Relaxed structures: P63/mmc Dy(10-10) on F-43m GaAs(100)

3 cells of Dy(10-10) on 4 of GaAs(100), with [0001] along [001]; the film is strained by +4.0% and +1.6% in the plane and −1.8% along its normal. The learned potential PET-MAD placed the film on the substrate, for up to three pairs of terminations. DFT then relaxed up to 6 Å on each side of the interface, with the rest of the substrate held and the rest of the film rigid, and the same atoms of each slab alone.

The strained slab of P63/mmc Dy(10-10) alone (Dy24), relaxed in r2SCAN+rVV10:
24
Lattice="3.9949 3.9949 0 -7.9899 7.9899 0 0 0 24" pbc="T T F"
Dy 2.678 3.331 7.007
Dy 0.015 5.995 7.008
Dy -2.648 8.658 7.007
Dy -0.651 2.666 8.022
Dy -3.314 5.329 8.023
Dy -5.977 7.992 8.023
Dy 1.347 4.663 9.923
Dy -1.317 7.327 9.923
Dy -3.98 9.99 9.923
Dy 0.681 1.335 10.945
Dy -1.983 3.998 10.945
Dy -4.646 6.662 10.945
Dy 2.679 3.334 13.094
Dy 0.015 5.998 13.094
Dy -2.648 8.661 13.094
Dy -0.651 2.671 14.091
Dy -3.315 5.334 14.091
Dy -5.978 7.997 14.091
Dy 1.346 4.669 16.089
Dy -1.318 7.332 16.089
Dy -3.981 9.995 16.089
Dy 0.683 1.339 17.088
Dy -1.98 4.003 17.088
Dy -4.643 6.666 17.088

The interface (As32Dy24Ga32), relaxed in r2SCAN+rVV10:
88
Lattice="3.9949 3.9949 0 -7.9899 7.9899 0 0 0 46.08" pbc="T T F"
Ga 0.001 -0.001 6.746
Ga -3.994 3.994 6.746
As -0.006 2.286 6.841
As -0.003 5.702 6.841
As -4.001 6.281 6.841
As -3.998 9.697 6.841
Ga 1.994 1.995 8.349
Ga -2.001 5.99 8.349
Ga 1.993 5.991 8.348
Ga -2.002 9.986 8.348
As -2 3.992 9.796
As 1.999 3.991 9.795
As -5.995 7.987 9.796
As -1.996 7.986 9.795
Ga 0 0 11.204
Ga -3.995 3.995 11.204
Ga 0 3.995 11.204
Ga -3.995 7.99 11.204
As 0 1.997 12.616
As -3.995 5.992 12.616
As 0 5.992 12.616
As -3.995 9.987 12.616
Ga -1.998 1.998 14.028
Ga 1.997 1.998 14.028
Ga -5.992 5.992 14.028
Ga -1.998 5.992 14.028
As -1.998 3.995 15.441
As 1.997 3.995 15.441
As -5.992 7.99 15.441
As -1.998 7.99 15.441
Ga 0 0 16.853
Ga -3.995 3.995 16.853
Ga 0 3.995 16.853
Ga -3.995 7.99 16.853
As 0 1.997 18.266
As -3.995 5.992 18.266
As 0 5.992 18.266
As -3.995 9.987 18.266
Ga -1.998 1.998 19.678
Ga 1.998 1.997 19.678
Ga -5.992 5.992 19.678
Ga -1.998 5.992 19.678
As -1.998 3.995 21.091
As 1.997 3.995 21.091
As -5.992 7.99 21.091
As -1.998 7.99 21.091
Ga -3.996 3.996 22.546
Ga -0.004 4.048 22.489
Ga -3.987 7.931 22.49
Ga -3.996 11.98 22.48
As -0.045 2.03 23.825
As -3.948 9.943 23.832
As -4.005 5.987 23.999
As 0.009 5.995 23.989
Ga -5.995 9.973 25.099
Ga -1.941 1.994 25.376
Ga -1.993 5.986 25.43
Ga -2.053 10.001 25.391
As 2.361 3.826 26.601
As -6.349 8.162 26.658
As -1.976 3.969 26.914
As -1.985 8.008 26.907
Ga 0.301 4.034 27.855
Ga -4.252 7.901 27.859
Dy -1.296 1.498 28.796
Dy -2.608 10.392 28.82
Dy 0.024 7.924 28.993
Dy -5.962 9.95 29.594
Dy -0.697 4.557 30.337
Dy -3.241 7.297 30.326
Dy -3.951 11.92 31.897
Dy -5.244 5.287 32.147
Dy 1.341 6.538 32.144
Dy 0.742 3.207 33.061
Dy -4.644 8.634 33.063
Dy -1.953 5.923 33.166
Dy 2.716 5.251 35.178
Dy 0.052 7.914 35.178
Dy -2.611 10.578 35.178
Dy -0.614 4.587 36.175
Dy -3.278 7.251 36.175
Dy -5.941 9.914 36.175
Dy 1.383 6.586 38.173
Dy -1.281 9.249 38.173
Dy -3.944 11.912 38.173
Dy 0.721 3.256 39.171
Dy -1.943 5.919 39.171
Dy -4.606 8.583 39.171
